Relaxed surfaces of Ga2Te3 (Cc)

Miller indices refer to the conventional cell with roughly a = 7.3 Å, b = 12.8 Å, c = 7.3 Å, beta = 108.7°. A slab's termination, or an adsorbate's site, needn't be the most stable one. Unless it was free, the lattice is the bulk crystal's, which may come from another functional.

A (010) slab with H added as an adsorbate (8 Ga, 1 H and 12 Te atoms, net moment 0.8 μB), relaxed in r2SCAN with the first 13 atoms held:
21
Lattice="7.2609 0 0 -2.3387 6.9089 0 0 0 25.0775" pbc="T T F"
Te 2.498 1.047 5.745
Te 4.718 4.421 6.021
Ga -1.982 6.851 6.499
Te 1.296 4.44 7.925
Ga 3.476 0.244 8.02
Ga -1.234 3.674 8.134
Te 6.044 1.008 8.3
Te 2.311 0.889 10.226
Ga 2.385 3.447 10.162
Te 4.806 4.595 10.318
Te 1.175 4.595 12.26
Te 5.941 0.889 12.351
Ga 6.015 3.447 12.416
Te 2.457 0.971 14.25
Ga 2.37 3.624 14.465
Ga 7.137 0.253 14.561
Te 4.93 4.431 14.627
Ga 3.559 0.178 16.554
Te 1.236 4.448 16.621
Te 6.084 0.843 16.833
H 2.749 0.698 17.769

A (010) slab with H added as an adsorbate (8 Ga, 1 H and 12 Te atoms), relaxed in r2SCAN with the first 13 atoms held:
21
Lattice="7.2609 0 0 -2.3387 6.9089 0 0 0 25.0775" pbc="T T F"
Te 2.498 1.047 5.745
Te 4.718 4.421 6.021
Ga -1.982 6.851 6.499
Te 1.296 4.44 7.925
Ga 3.476 0.244 8.02
Ga -1.234 3.674 8.134
Te 6.044 1.008 8.3
Te 2.311 0.889 10.226
Ga 2.385 3.447 10.162
Te 4.806 4.595 10.318
Te 1.175 4.595 12.26
Te 5.941 0.889 12.351
Ga 6.015 3.447 12.416
H 4.405 0.946 13.079
Te 2.353 0.833 14.349
Ga 2.274 3.526 14.474
Ga 7.074 0.038 14.673
Te 4.822 4.283 14.667
Ga 1.638 6.553 16.039
Te 1.043 4.191 16.662
Te 5.985 0.952 16.827

A (010) slab (8 Ga and 12 Te atoms), relaxed in r2SCAN with the first 13 atoms held:
20
Lattice="7.2609 0 0 -2.3387 6.9089 0 0 0 25.0775" pbc="T T F"
Te 2.498 1.047 5.745
Te 4.718 4.421 6.021
Ga -1.982 6.851 6.499
Te 1.296 4.44 7.925
Ga 3.476 0.244 8.02
Ga -1.234 3.674 8.134
Te 6.044 1.008 8.3
Te 2.311 0.889 10.226
Ga 2.385 3.447 10.162
Te 4.806 4.595 10.318
Te 1.175 4.595 12.26
Te 5.941 0.889 12.351
Ga 6.015 3.447 12.416
Te 2.412 1.011 14.281
Ga 2.397 3.678 14.445
Ga 7.105 0.244 14.557
Te 4.929 4.441 14.652
Ga 1.654 6.853 16.072
Te 1.095 4.426 16.561
Te 6.127 1.057 16.827
